Relaxed structures from a DFT study of gaseous Al(NH2); name: amidoaluminium

They can include metastable forms and fragments. An ion may have rearranged or come apart. Learned potentials proposed many of the starting structures.

The neutral form of Al(NH2) (1 Al, 2 H and 1 N atoms, singlet), relaxed in ωB97X-D3(BJ):
4
pbc="F F F"
Al 0.894 -0.059 1.376
N -0.084 0.006 -0.13
H -1.094 -0.04 -0.177
H 0.283 0.093 -1.069

The cation of Al(NH2) (1 Al, 2 H and 1 N atoms, charge +1, doublet), relaxed in ωB97X-D3(BJ):
4
pbc="F F F"
Al -1.456 -0.6 0.12
N 0.133 0.055 -0.011
H 0.481 0.556 -0.819
H 0.841 -0.012 0.711
